Relaxed point defects in MoSe2 (R3m)

Each is one defect in a periodic cell, named by the atoms that it adds and removes. Nearby atoms may have rearranged, and its site needn't be the most stable one. Unless it was free, the lattice is the bulk crystal's, which may come from another functional.

One Se vacancy (Mo16Se31, charge -3, atomic moments summing to 0.9 μB), loosely relaxed in r2SCAN+rVV10:
47
Lattice="6.6164 -3.82 -6.533 0 7.64 -6.533 6.6164 3.82 6.533" pbc="T T T"
Se 8.266 1.032 -8.231
Se 3.371 3.824 -8.178
Se 9.845 3.785 -8.201
Se 4.991 6.593 -8.175
Se 8.217 6.556 -8.15
Se 5.056 1.095 -8.127
Mo 9.892 1.9 -6.506
Mo 6.777 1.983 -6.453
Mo 8.251 4.656 -6.459
Mo 11.546 4.767 -6.549
Mo 6.593 7.63 -6.541
Mo 4.92 4.772 -6.422
Se 6.614 -1.904 -4.922
Se 4.995 0.987 -4.895
Se 1.636 6.696 -4.899
Se 4.942 6.712 -4.853
Se 8.267 6.665 -4.887
Se 11.569 6.692 -4.908
Se 8.294 0.918 -4.81
Se 3.263 3.816 -4.839
Se 6.585 3.835 -4.79
Se 9.943 3.819 -4.833
Se 3.321 1.918 -1.683
Se 6.622 1.885 -1.671
Se 9.926 1.92 -1.687
Se 8.294 4.775 -1.684
Se 6.607 7.627 -1.662
Se 4.952 4.791 -1.639
Mo 3.316 0.003 -0.02
Mo 9.916 -0.001 -0.024
Mo 1.668 2.894 -0.025
Mo 4.979 2.858 -0.018
Mo 8.278 2.866 -0.024
Mo 11.579 2.888 -0.025
Mo 6.654 5.711 -0.009
Mo 9.889 5.757 0.008
Mo 8.273 8.588 -0.009
Se 3.31 1.913 1.631
Se 6.629 1.903 1.641
Se 9.933 1.915 1.632
Se 4.98 4.766 1.643
Se 6.601 7.643 1.637
Se 8.283 4.754 1.668
Se 4.934 2.851 4.849
Se 8.277 2.855 4.858
Se 6.616 5.758 4.853
Mo 6.607 3.818 6.492

One interstitial Mo atom (Mo17Se32, charge +4, atomic moments summing to 1.8 μB), relaxed in r2SCAN+rVV10:
49
Lattice="6.6164 -3.82 -6.533 0 7.64 -6.533 6.6164 3.82 6.533" pbc="T T T"
Mo 8.274 4.789 -9.718
Se 6.528 3.766 -8.244
Mo 8.273 4.775 -6.673
Mo 6.628 1.867 -6.606
Mo 4.93 4.802 -6.608
Se 6.627 3.828 -4.989
Se 9.915 3.828 -4.987
Se 8.271 6.676 -4.991
Se 6.604 -1.906 -4.922
Se 4.964 0.97 -4.917
Se 8.271 0.968 -4.919
Se 3.325 3.815 -4.916
Se 1.656 6.67 -4.921
Se 4.977 6.68 -4.926
Se 11.566 6.681 -4.924
Se 4.928 -0.934 -1.742
Se 8.271 -0.84 -1.712
Se 3.317 1.918 -1.696
Se 6.608 1.956 -1.713
Se 9.935 1.955 -1.713
Se 1.655 4.732 -1.737
Se 4.992 4.751 -1.709
Se 8.271 4.78 -1.696
Se 11.551 4.75 -1.709
Se 3.4 7.585 -1.709
Se 6.657 7.63 -1.709
Se 9.884 7.63 -1.71
Mo 3.321 -0.009 -0.062
Mo 6.576 0.017 -0.078
Mo 9.967 0.016 -0.076
Mo 1.656 2.877 -0.055
Mo 3.299 5.687 -0.072
Mo 4.997 8.622 -0.072
Mo 4.985 2.877 -0.037
Mo 8.272 2.865 -0.037
Mo 11.559 2.877 -0.037
Mo 6.616 5.733 -0.034
Mo 9.928 5.733 -0.035
Mo 8.272 8.573 -0.032
Se 3.324 1.914 1.609
Se 6.631 1.9 1.615
Se 9.913 1.9 1.615
Se 4.962 4.79 1.617
Se 8.272 4.774 1.627
Se 6.603 7.635 1.618
Se 4.997 2.885 4.793
Se 8.271 2.852 4.838
Se 6.609 5.737 4.838
Mo 6.607 3.811 6.473

One interstitial Mo atom (Mo17Se32, charge +2, atomic moments summing to 1.8 μB), loosely relaxed in r2SCAN+rVV10:
49
Lattice="6.6164 -3.82 -6.533 0 7.64 -6.533 6.6164 3.82 6.533" pbc="T T T"
Mo 8.287 4.743 -9.68
Se 6.551 3.768 -8.179
Mo 8.27 4.78 -6.553
Mo 3.311 1.913 -6.511
Mo 6.644 1.875 -6.523
Mo 9.902 1.873 -6.52
Mo 4.938 4.796 -6.535
Se 6.653 -1.913 -4.924
Se 8.27 0.932 -4.861
Se 4.964 0.953 -4.86
Se 3.316 3.818 -4.857
Se 6.625 3.827 -4.896
Se 9.918 3.828 -4.894
Se 1.643 6.701 -4.935
Se 4.953 6.695 -4.881
Se 8.272 6.681 -4.901
Se 11.593 6.699 -4.878
Se 4.96 -0.957 -1.691
Se 8.276 -0.866 -1.661
Se 3.331 1.923 -1.687
Se 6.617 1.933 -1.656
Se 9.931 1.931 -1.652
Se 1.657 4.792 -1.697
Se 6.635 7.627 -1.65
Se 9.905 7.625 -1.654
Se 8.273 10.475 -1.68
Se 4.975 4.768 -1.64
Se 8.273 4.777 -1.636
Se 11.568 4.766 -1.64
Se 3.374 7.594 -1.641
Mo 3.32 -0.004 -0.052
Mo 1.656 2.895 -0.067
Mo 6.588 0.007 -0.01
Mo 9.96 0.002 -0.007
Mo 4.984 2.869 0.007
Mo 8.274 2.859 0.016
Mo 11.567 2.868 0.009
Mo 6.619 5.732 0.023
Mo 4.99 8.622 0.004
Mo 8.274 8.565 0.01
Se 3.277 1.921 1.607
Se 6.621 1.901 1.667
Se 9.926 1.902 1.668
Se 4.967 4.773 1.675
Se 8.273 4.767 1.682
Se 6.615 7.636 1.677
Se 4.959 2.857 4.837
Se 6.597 5.745 4.842
Mo 6.6 3.813 6.47

One interstitial Mo atom (Mo17Se32, charge +3, atomic moments summing to 2.7 μB), loosely relaxed in r2SCAN+rVV10:
49
Lattice="6.6164 -3.82 -6.533 0 7.64 -6.533 6.6164 3.82 6.533" pbc="T T T"
Mo 8.273 4.772 -9.704
Se 6.524 3.765 -8.189
Mo 8.273 4.775 -6.575
Mo 3.314 1.913 -6.515
Mo 6.635 1.87 -6.536
Mo 4.938 4.806 -6.537
Se 6.613 -1.908 -4.907
Se 4.963 0.961 -4.863
Se 8.272 0.951 -4.864
Se 3.321 3.815 -4.859
Se 6.629 3.827 -4.911
Se 9.915 3.827 -4.91
Se 1.657 6.677 -4.909
Se 4.964 6.688 -4.872
Se 8.272 6.674 -4.915
Se 11.581 6.689 -4.872
Se 4.948 -0.948 -1.691
Se 8.272 -0.85 -1.665
Se 3.324 1.92 -1.666
Se 6.613 1.936 -1.659
Se 9.931 1.936 -1.659
Se 1.656 4.756 -1.686
Se 4.983 4.761 -1.652
Se 11.561 4.761 -1.652
Se 3.404 7.584 -1.655
Se 6.643 7.631 -1.654
Se 9.901 7.63 -1.654
Se 8.272 10.481 -1.663
Se 8.272 4.779 -1.641
Mo 3.324 -0.008 -0.035
Mo 6.58 0.005 -0.012
Mo 9.965 0.005 -0.011
Mo 1.656 2.879 -0.029
Mo 4.989 2.876 0.006
Mo 8.273 2.86 0.011
Mo 11.557 2.876 0.007
Mo 3.295 5.69 -0.002
Mo 6.615 5.733 0.019
Mo 4.99 8.626 -0.003
Mo 8.273 8.564 0.013
Se 3.316 1.911 1.625
Se 6.629 1.901 1.666
Se 9.916 1.901 1.666
Se 4.965 4.781 1.67
Se 8.272 4.771 1.676
Se 6.608 7.635 1.674
Se 4.979 2.872 4.843
Se 6.603 5.74 4.868
Mo 6.606 3.812 6.499

One interstitial Mo atom (Mo17Se32, charge +1, atomic moments summing to 0.9 μB), relaxed in r2SCAN+rVV10:
49
Lattice="6.6164 -3.82 -6.533 0 7.64 -6.533 6.6164 3.82 6.533" pbc="T T T"
Mo 8.274 4.759 -9.659
Se 6.565 3.786 -8.173
Mo 3.311 1.912 -6.51
Mo 6.637 1.878 -6.522
Mo 9.909 1.878 -6.522
Mo 1.657 4.756 -6.521
Mo 4.942 4.8 -6.527
Mo 8.273 4.773 -6.533
Se 6.657 -1.932 -4.935
Se 8.272 0.923 -4.865
Se 4.963 0.95 -4.858
Se 3.311 3.821 -4.855
Se 6.619 3.823 -4.886
Se 9.925 3.823 -4.884
Se 1.657 6.733 -4.94
Se 4.938 6.701 -4.877
Se 8.272 6.685 -4.892
Se 11.606 6.701 -4.876
Se 4.985 -0.97 -1.702
Se 3.333 1.928 -1.7
Se 6.616 1.925 -1.653
Se 9.928 1.924 -1.652
Se 1.655 4.8 -1.695
Se 8.271 -0.894 -1.648
Se 4.976 4.772 -1.642
Se 8.272 4.777 -1.635
Se 11.568 4.772 -1.642
Se 3.363 7.605 -1.64
Se 6.634 7.631 -1.648
Se 9.909 7.63 -1.648
Mo 3.335 -0.012 -0.082
Mo 1.657 2.892 -0.074
Mo 6.582 0.003 -0.002
Mo 9.962 0.003 -0.001
Mo 4.977 2.871 0.006
Mo 8.273 2.859 0.014
Mo 11.569 2.871 0.007
Mo 6.619 5.732 0.023
Mo 4.986 8.62 0.007
Se 3.272 1.888 1.597
Se 6.617 1.909 1.668
Se 9.928 1.909 1.668
Se 4.966 4.77 1.675
Se 8.273 4.766 1.681
Se 6.618 7.641 1.678
Se 4.942 2.85 4.832
Se 8.272 2.833 4.84
Se 6.595 5.747 4.834
Mo 6.594 3.809 6.452

Se in place of one Mo atom (Mo15Se33, charge +2, atomic moments summing to 1.6 μB), relaxed in r2SCAN+rVV10:
48
Lattice="6.6164 -3.82 -6.533 0 7.64 -6.533 6.6164 3.82 6.533" pbc="T T T"
Se 6.62 3.828 -8.2
Se 6.62 -1.794 -8.096
Mo 4.935 -0.814 -6.548
Mo 8.307 -0.814 -6.55
Mo 3.315 1.912 -6.536
Mo 6.62 1.921 -6.54
Mo 1.699 4.722 -6.526
Mo 11.54 4.72 -6.523
Mo 4.972 4.781 -6.539
Mo 8.269 4.782 -6.538
Mo 3.436 7.61 -6.541
Mo 6.622 7.633 -6.538
Mo 9.804 7.608 -6.54
Se 6.621 -1.82 -5.035
Se 3.338 3.793 -4.865
Se 6.619 3.826 -4.88
Se 9.901 3.791 -4.862
Se 5.016 6.673 -4.851
Se 4.967 1.013 -4.844
Se 8.272 1.011 -4.844
Se 1.86 6.638 -4.813
Se 11.379 6.635 -4.81
Se 8.224 6.673 -4.848
Se 1.832 -0.989 -1.7
Se 5.019 -0.967 -1.695
Se 8.222 -0.967 -1.694
Se 11.405 -0.994 -1.699
Se 6.62 1.921 -1.656
Se 1.661 4.844 -1.704
Se 4.97 4.775 -1.661
Se 8.269 4.775 -1.662
Se 11.578 4.842 -1.704
Se 3.298 7.621 -1.665
Se 6.618 7.629 -1.661
Se 9.941 7.622 -1.668
Se 3.31 1.916 -1.65
Se 9.93 1.915 -1.648
Mo 4.967 2.876 -0.002
Mo 8.274 2.877 -0.001
Mo 3.309 5.732 -0.002
Mo 6.62 5.725 0.002
Se 6.618 10.679 0.034
Se 3.3 1.915 1.632
Se 9.94 1.915 1.633
Se 6.62 1.919 1.655
Se 4.968 4.773 1.663
Se 8.273 4.773 1.663
Se 6.621 7.615 1.681

Se in place of one Mo atom (Mo15Se33, charge +4), loosely relaxed in r2SCAN+rVV10:
48
Lattice="6.6164 -3.82 -6.533 0 7.64 -6.533 6.6164 3.82 6.533" pbc="T T T"
Se 6.62 3.832 -8.208
Se 1.796 6.667 -8.185
Se 11.442 6.664 -8.184
Se 6.621 -1.798 -8.074
Mo 4.915 -0.771 -6.589
Mo 8.326 -0.774 -6.593
Mo 6.621 1.9 -6.564
Mo 1.675 4.709 -6.488
Mo 11.565 4.706 -6.486
Mo 4.975 4.777 -6.543
Mo 8.266 4.777 -6.542
Mo 3.434 7.603 -6.537
Mo 9.805 7.603 -6.538
Se 6.619 -1.747 -5.065
Se 4.978 1.009 -4.852
Se 8.26 1.003 -4.851
Se 3.348 3.764 -4.865
Se 6.62 3.805 -4.893
Se 9.89 3.761 -4.863
Se 1.891 6.623 -4.769
Se 11.346 6.619 -4.768
Se 5.024 6.669 -4.85
Se 8.217 6.669 -4.846
Se 5.017 -0.97 -1.691
Se 8.224 -0.97 -1.692
Se 3.313 1.902 -1.671
Se 6.621 1.923 -1.674
Se 9.929 1.903 -1.669
Se 4.984 4.774 -1.69
Se 8.255 4.774 -1.69
Se 1.677 4.863 -1.745
Se 11.563 4.862 -1.745
Se 3.328 7.631 -1.652
Se 9.911 7.633 -1.653
Se 6.619 7.635 -1.647
Mo 6.624 -0.002 -0.007
Mo 4.971 2.891 -0.022
Mo 8.27 2.892 -0.021
Mo 3.324 5.711 -0.019
Mo 6.62 5.717 0.005
Mo 9.915 5.711 -0.02
Se 6.617 10.682 0.152
Se 3.299 1.925 1.613
Se 6.62 1.942 1.648
Se 9.943 1.924 1.613
Se 4.969 4.761 1.666
Se 8.271 4.762 1.666
Se 6.621 7.582 1.72

Se in place of one Mo atom (Mo15Se33, charge -2), loosely relaxed in r2SCAN+rVV10:
48
Lattice="6.6164 -3.82 -6.533 0 7.64 -6.533 6.6164 3.82 6.533" pbc="T T T"
Se 6.619 -1.831 -8.199
Se 6.619 3.831 -8.21
Mo 4.964 -0.892 -6.535
Mo 8.276 -0.892 -6.536
Mo 3.326 1.922 -6.539
Mo 6.62 1.932 -6.54
Mo 9.916 1.923 -6.539
Mo 11.517 4.749 -6.535
Mo 1.723 4.75 -6.538
Mo 4.98 4.781 -6.54
Mo 8.26 4.78 -6.539
Mo 3.44 7.631 -6.535
Mo 6.621 7.599 -6.538
Mo 9.803 7.63 -6.533
Se 6.621 -1.827 -4.878
Se 4.975 0.986 -4.863
Se 8.265 0.987 -4.864
Se 3.343 3.802 -4.87
Se 6.619 3.83 -4.873
Se 9.897 3.801 -4.868
Se 1.83 6.648 -4.803
Se 11.412 6.647 -4.802
Se 5.006 6.671 -4.848
Se 8.234 6.671 -4.846
Se 1.821 -0.979 -1.723
Se 5.003 -0.965 -1.695
Se 8.238 -0.966 -1.693
Se 11.419 -0.98 -1.722
Se 6.619 1.904 -1.651
Se 1.648 4.802 -1.675
Se 4.968 4.776 -1.658
Se 8.271 4.776 -1.658
Se 11.591 4.8 -1.676
Se 3.283 7.627 -1.671
Se 9.956 7.626 -1.672
Se 6.619 7.653 -1.655
Se 3.297 1.926 -1.638
Se 9.941 1.924 -1.637
Mo 4.966 2.871 -0.001
Mo 8.273 2.871 0
Mo 6.62 5.738 0
Se 6.622 10.754 -0.002
Se 3.294 1.925 1.634
Se 9.945 1.925 1.634
Se 6.619 1.903 1.651
Se 4.968 4.78 1.658
Se 8.272 4.78 1.658
Se 6.621 7.653 1.654

Se in place of one Mo atom (Mo15Se33, charge -4), relaxed in r2SCAN+rVV10:
48
Lattice="6.6164 -3.82 -6.533 0 7.64 -6.533 6.6164 3.82 6.533" pbc="T T T"
Se 6.619 -1.836 -8.186
Se 6.619 3.844 -8.197
Mo 4.966 -0.869 -6.543
Mo 8.275 -0.871 -6.542
Mo 3.337 1.938 -6.543
Mo 6.62 1.935 -6.542
Mo 9.904 1.941 -6.543
Mo 1.806 4.762 -6.532
Mo 4.943 4.783 -6.539
Mo 8.298 4.782 -6.538
Mo 11.433 4.761 -6.532
Mo 3.449 7.62 -6.525
Mo 6.621 7.587 -6.537
Mo 9.792 7.619 -6.523
Se 6.62 -1.825 -4.897
Se 4.976 1.001 -4.86
Se 8.264 1.001 -4.861
Se 6.62 3.837 -4.886
Se 3.353 3.797 -4.828
Se 9.887 3.797 -4.825
Se 1.863 6.648 -4.76
Se 11.379 6.648 -4.763
Se 5.009 6.669 -4.832
Se 8.23 6.668 -4.831
Se 1.863 -0.983 -1.761
Se 11.375 -0.982 -1.758
Se 4.999 -0.965 -1.701
Se 8.241 -0.966 -1.7
Se 1.648 4.815 -1.687
Se 4.965 4.785 -1.659
Se 8.274 4.784 -1.66
Se 11.59 4.816 -1.688
Se 3.276 7.625 -1.717
Se 9.961 7.625 -1.716
Se 3.29 1.911 -1.635
Se 6.62 1.906 -1.64
Se 9.949 1.91 -1.634
Se 6.618 7.671 -1.632
Mo 4.95 2.875 -0.001
Mo 8.29 2.875 0
Mo 6.621 5.741 0.001
Se 6.623 10.554 -0.009
Se 3.283 1.925 1.628
Se 6.62 1.907 1.644
Se 9.958 1.926 1.628
Se 6.619 7.668 1.636
Se 4.962 4.793 1.657
Se 8.278 4.792 1.658

Se in place of one Mo atom (Mo15Se33, charge +3, atomic moments summing to 0.6 μB), relaxed in r2SCAN+rVV10:
48
Lattice="6.6164 -3.82 -6.533 0 7.64 -6.533 6.6164 3.82 6.533" pbc="T T T"
Se 6.621 3.823 -8.2
Se 11.408 6.645 -8.227
Se 6.619 -1.772 -8.107
Mo 4.941 -0.781 -6.551
Mo 8.3 -0.783 -6.556
Mo 6.62 1.909 -6.543
Mo 4.975 4.78 -6.541
Mo 8.267 4.781 -6.538
Mo 3.436 7.594 -6.546
Mo 9.802 7.592 -6.543
Se 6.619 -1.789 -5.02
Se 3.328 3.787 -4.873
Se 6.619 3.819 -4.883
Se 9.91 3.784 -4.868
Se 5.018 6.672 -4.852
Se 4.964 1.021 -4.836
Se 8.274 1.014 -4.836
Se 1.864 6.633 -4.808
Se 11.377 6.631 -4.803
Se 8.223 6.671 -4.847
Se 1.828 -0.989 -1.696
Se 5.023 -0.968 -1.697
Se 8.219 -0.969 -1.696
Se 6.621 1.927 -1.662
Se 4.976 4.77 -1.674
Se 8.263 4.769 -1.675
Se 1.666 4.854 -1.717
Se 11.574 4.851 -1.717
Se 3.312 7.618 -1.655
Se 6.617 7.623 -1.671
Se 9.928 7.619 -1.66
Se 3.301 1.911 -1.646
Se 9.94 1.91 -1.642
Mo 6.623 0.001 -0.005
Mo 4.971 2.886 -0.004
Mo 8.269 2.888 -0.003
Mo 3.32 5.711 -0.002
Mo 6.62 5.723 0.002
Mo 9.92 5.713 -0.004
Mo 4.951 8.532 0.015
Mo 8.289 8.535 0.01
Se 6.617 10.7 0.056
Se 3.289 1.911 1.62
Se 9.95 1.911 1.623
Se 6.62 1.926 1.658
Se 4.973 4.764 1.674
Se 8.268 4.766 1.674
Se 6.622 7.602 1.695

Se in place of one Mo atom (Mo15Se33, charge +1, atomic moments summing to 0.9 μB), loosely relaxed in r2SCAN+rVV10:
48
Lattice="6.6164 -3.82 -6.533 0 7.64 -6.533 6.6164 3.82 6.533" pbc="T T T"
Se 6.637 -1.78 -8.191
Se 4.97 0.993 -8.209
Se 6.624 3.829 -8.2
Se 1.824 6.636 -8.247
Mo 8.251 -0.857 -6.576
Mo 3.429 7.612 -6.555
Mo 4.986 -0.857 -6.512
Mo 3.312 1.918 -6.539
Mo 6.621 1.933 -6.534
Mo 9.931 1.921 -6.527
Mo 1.701 4.726 -6.537
Mo 11.542 4.73 -6.525
Mo 4.974 4.784 -6.545
Mo 8.268 4.784 -6.533
Mo 6.617 7.627 -6.539
Mo 9.813 7.609 -6.529
Se 6.601 -1.809 -4.925
Se 4.956 1.022 -4.854
Se 8.271 0.987 -4.861
Se 3.336 3.801 -4.872
Se 6.616 3.832 -4.875
Se 9.906 3.799 -4.856
Se 5.005 6.674 -4.858
Se 1.854 6.639 -4.825
Se 11.395 6.63 -4.804
Se 8.222 6.675 -4.846
Se 5.016 -0.965 -1.703
Se 8.231 -0.965 -1.686
Se 11.406 -0.986 -1.701
Se 3.296 1.914 -1.66
Se 6.624 1.919 -1.652
Se 4.966 4.778 -1.66
Se 8.271 4.77 -1.66
Se 1.667 4.852 -1.682
Se 3.297 7.629 -1.66
Se 6.615 7.627 -1.665
Se 9.946 7.619 -1.676
Se 9.953 1.911 -1.626
Mo 4.956 2.876 -0.008
Mo 8.283 2.874 0.004
Mo 6.621 5.723 0.002
Se 6.624 10.727 0.021
Se 3.278 1.912 1.611
Se 6.612 1.916 1.648
Se 9.947 1.913 1.645
Se 4.969 4.769 1.666
Se 8.274 4.773 1.665
Se 6.626 7.623 1.673

Se in place of one Mo atom (Mo15Se33, charge -1, atomic moments summing to 0.8 μB), relaxed in r2SCAN+rVV10:
48
Lattice="6.6164 -3.82 -6.533 0 7.64 -6.533 6.6164 3.82 6.533" pbc="T T T"
Se 6.619 -1.818 -8.179
Se 4.97 0.994 -8.205
Se 6.62 3.83 -8.205
Mo 4.976 -0.883 -6.535
Mo 8.263 -0.882 -6.535
Mo 3.32 1.926 -6.536
Mo 6.62 1.935 -6.535
Mo 9.92 1.927 -6.535
Mo 1.724 4.745 -6.537
Mo 11.516 4.744 -6.535
Mo 4.976 4.779 -6.54
Mo 8.265 4.78 -6.539
Mo 3.427 7.629 -6.538
Mo 6.621 7.607 -6.539
Mo 9.816 7.629 -6.537
Se 6.62 -1.827 -4.902
Se 4.968 0.997 -4.862
Se 8.272 0.998 -4.862
Se 3.342 3.804 -4.865
Se 6.62 3.832 -4.873
Se 9.898 3.803 -4.863
Se 5.003 6.672 -4.853
Se 8.238 6.673 -4.853
Se 1.832 6.64 -4.807
Se 11.41 6.64 -4.806
Se 1.823 -0.991 -1.727
Se 5.003 -0.965 -1.692
Se 8.239 -0.965 -1.69
Se 11.417 -0.992 -1.726
Se 1.653 4.816 -1.672
Se 4.965 4.777 -1.655
Se 8.273 4.777 -1.655
Se 3.283 7.626 -1.673
Se 6.619 7.644 -1.656
Se 9.956 7.624 -1.674
Se 3.291 1.925 -1.641
Se 6.619 1.906 -1.646
Se 9.946 1.924 -1.641
Mo 4.96 2.871 -0.001
Mo 8.279 2.872 -0.001
Mo 6.62 5.732 0.001
Se 6.621 10.724 -0.006
Se 3.289 1.922 1.635
Se 6.619 1.903 1.644
Se 9.949 1.923 1.635
Se 4.966 4.778 1.658
Se 8.274 4.778 1.658
Se 6.621 7.645 1.655

Se in place of one Mo atom (Mo15Se33, charge -3, atomic moments summing to 0.9 μB), relaxed in r2SCAN+rVV10:
48
Lattice="6.6164 -3.82 -6.533 0 7.64 -6.533 6.6164 3.82 6.533" pbc="T T T"
Se 6.619 -1.836 -8.193
Se 6.619 3.834 -8.209
Mo 4.969 -0.883 -6.538
Mo 8.272 -0.884 -6.537
Mo 3.333 1.928 -6.541
Mo 6.62 1.934 -6.541
Mo 9.908 1.93 -6.541
Mo 1.776 4.759 -6.536
Mo 4.974 4.78 -6.54
Mo 8.266 4.78 -6.539
Mo 11.463 4.757 -6.534
Mo 3.447 7.626 -6.531
Mo 6.621 7.597 -6.538
Mo 9.795 7.624 -6.529
Se 6.62 -1.827 -4.884
Se 4.976 0.991 -4.863
Se 8.264 0.992 -4.864
Se 3.355 3.799 -4.852
Se 6.619 3.831 -4.875
Se 9.885 3.798 -4.849
Se 1.85 6.65 -4.783
Se 11.393 6.649 -4.784
Se 5.01 6.67 -4.842
Se 8.23 6.669 -4.841
Se 1.845 -0.978 -1.742
Se 5.004 -0.964 -1.697
Se 8.237 -0.966 -1.695
Se 11.394 -0.978 -1.739
Se 1.647 4.805 -1.679
Se 4.967 4.783 -1.657
Se 8.271 4.782 -1.658
Se 11.592 4.804 -1.68
Se 3.272 7.625 -1.692
Se 9.966 7.624 -1.692
Se 3.293 1.921 -1.634
Se 6.619 1.907 -1.646
Se 9.945 1.92 -1.633
Se 6.619 7.667 -1.641
Mo 4.961 2.875 0
Mo 8.279 2.875 0
Mo 6.621 5.742 0.001
Se 6.623 10.631 -0.009
Se 3.288 1.926 1.63
Se 6.62 1.907 1.65
Se 9.951 1.926 1.63
Se 6.62 7.667 1.642
Se 4.965 4.788 1.657
Se 8.275 4.788 1.657

Mo in place of one Se atom (Mo17Se31, charge -2, atomic moments summing to 1.7 μB), loosely relaxed in r2SCAN+rVV10:
48
Lattice="6.6164 -3.82 -6.533 0 7.64 -6.533 6.6164 3.82 6.533" pbc="T T T"
Mo 6.601 3.811 -13.031
Se 6.526 3.767 -8.063
Se 9.879 3.819 -8.145
Se 8.246 6.648 -8.145
Se 11.54 6.663 -8.126
Mo 6.779 1.662 -6.619
Mo 4.842 5.039 -6.606
Mo 4.956 -0.96 -6.487
Mo 3.273 1.884 -6.452
Mo 8.205 4.736 -6.484
Mo 1.647 4.774 -6.489
Mo 11.543 4.752 -6.479
Mo 9.884 7.617 -6.473
Mo 6 3.463 -5.181
Se 6.654 -1.909 -4.867
Se 1.673 6.716 -4.869
Se 8.336 0.902 -4.846
Se 5.019 0.992 -4.813
Se 3.369 3.843 -4.808
Se 9.824 3.772 -4.832
Se 8.178 6.617 -4.829
Se 11.555 6.669 -4.829
Se 4.951 6.776 -4.842
Se 4.973 -0.795 -1.779
Se 1.793 4.701 -1.787
Se 3.354 1.936 -1.683
Se 9.927 1.885 -1.598
Se 13.22 1.901 -1.619
Se 6.662 1.952 -1.636
Se 11.538 4.74 -1.633
Se 5.028 4.789 -1.636
Se 8.281 4.779 -1.61
Se 9.885 7.626 -1.628
Se 6.598 7.652 -1.599
Se 8.257 10.501 -1.62
Mo 6.591 0.028 0.008
Mo 3.331 0.071 -0.016
Mo 1.73 2.851 -0.019
Mo 4.988 2.875 0.011
Mo 3.312 5.693 0.003
Mo 8.289 2.877 0.057
Mo 6.643 5.74 0.057
Se 3.337 1.927 1.678
Se 6.623 1.917 1.684
Se 9.928 1.891 1.718
Se 4.971 4.778 1.678
Se 8.261 4.766 1.744
Se 6.602 7.649 1.717

Mo in place of one Se atom (Mo17Se31, charge +1, atomic moments summing to 0.9 μB), relaxed in r2SCAN+rVV10:
48
Lattice="6.6164 -3.82 -6.533 0 7.64 -6.533 6.6164 3.82 6.533" pbc="T T T"
Mo 6.619 3.819 -13.028
Se 6.617 3.821 -8.353
Se 6.618 -1.914 -8.157
Mo 6.619 1.987 -6.612
Mo 5.059 4.719 -6.599
Mo 8.181 4.721 -6.6
Mo 4.973 -0.939 -6.513
Mo 8.265 -0.94 -6.514
Mo 1.674 4.778 -6.522
Mo 11.564 4.778 -6.523
Mo 3.32 7.625 -6.509
Mo 9.918 7.625 -6.508
Se 4.99 1.046 -4.886
Se 8.247 1.044 -4.886
Se 3.383 3.792 -4.897
Se 9.856 3.794 -4.895
Se 5.034 6.619 -4.884
Se 8.202 6.619 -4.882
Se 6.619 -1.895 -4.847
Se 1.672 6.674 -4.848
Se 11.566 6.675 -4.848
Mo 6.624 3.803 -4.748
Se 4.961 -0.936 -1.668
Se 8.274 -0.935 -1.669
Se 6.618 1.945 -1.666
Se 1.677 4.76 -1.682
Se 4.996 4.753 -1.67
Se 8.239 4.752 -1.67
Se 11.559 4.76 -1.682
Se 3.33 7.633 -1.677
Se 9.905 7.634 -1.675
Se 1.655 -0.949 -1.629
Se 11.581 -0.949 -1.629
Se 3.297 1.899 -1.629
Se 9.939 1.899 -1.628
Se 6.618 7.658 -1.635
Mo 6.618 0.013 -0.021
Mo 4.964 2.864 0.01
Mo 8.274 2.864 0.01
Mo 3.321 5.727 -0.032
Mo 6.619 5.731 0.005
Mo 9.914 5.726 -0.031
Se 3.309 1.913 1.676
Se 6.619 1.906 1.659
Se 9.928 1.913 1.676
Se 4.96 4.78 1.652
Se 8.276 4.78 1.653
Se 6.619 7.64 1.666

Mo in place of one Se atom (Mo17Se31, charge -1, atomic moments summing to 0.8 μB), loosely relaxed in r2SCAN+rVV10:
48
Lattice="6.6164 -3.82 -6.533 0 7.64 -6.533 6.6164 3.82 6.533" pbc="T T T"
Se 6.519 3.768 -8.072
Se 9.874 3.823 -8.147
Se 8.246 6.643 -8.145
Se 11.536 6.661 -8.128
Mo 6.767 1.672 -6.61
Mo 4.83 5.026 -6.605
Mo 4.979 -0.967 -6.486
Mo 8.188 4.726 -6.487
Mo 1.655 4.794 -6.49
Mo 11.537 4.753 -6.478
Mo 9.884 7.612 -6.473
Mo 13.214 7.628 -6.497
Mo 3.311 1.903 -6.444
Mo 5.978 3.46 -5.17
Se 6.656 -1.919 -4.858
Se 8.34 0.899 -4.853
Se 1.667 6.723 -4.861
Se 5.022 0.979 -4.8
Se 3.351 3.845 -4.798
Se 9.823 3.767 -4.837
Se 8.171 6.614 -4.833
Se 11.551 6.666 -4.825
Se 4.949 6.774 -4.849
Se 4.969 -0.803 -1.776
Se 1.784 4.704 -1.778
Se 3.35 1.937 -1.678
Se 9.934 1.883 -1.592
Se 13.22 1.891 -1.628
Se 6.669 1.956 -1.64
Se 11.545 4.735 -1.634
Se 5.037 4.79 -1.641
Se 8.301 4.79 -1.595
Se 9.877 7.624 -1.633
Se 6.6 7.659 -1.596
Mo 6.591 0.028 0.002
Mo 3.318 0.062 -0.018
Mo 1.71 2.843 -0.019
Mo 4.994 2.877 0.008
Mo 3.32 5.696 -0.004
Mo 8.299 2.883 0.059
Mo 6.65 5.744 0.057
Se 3.335 1.927 1.669
Se 6.627 1.918 1.681
Se 9.935 1.89 1.715
Se 4.975 4.779 1.675
Se 8.276 4.775 1.737
Se 6.606 7.657 1.712
Se 8.249 2.868 4.905
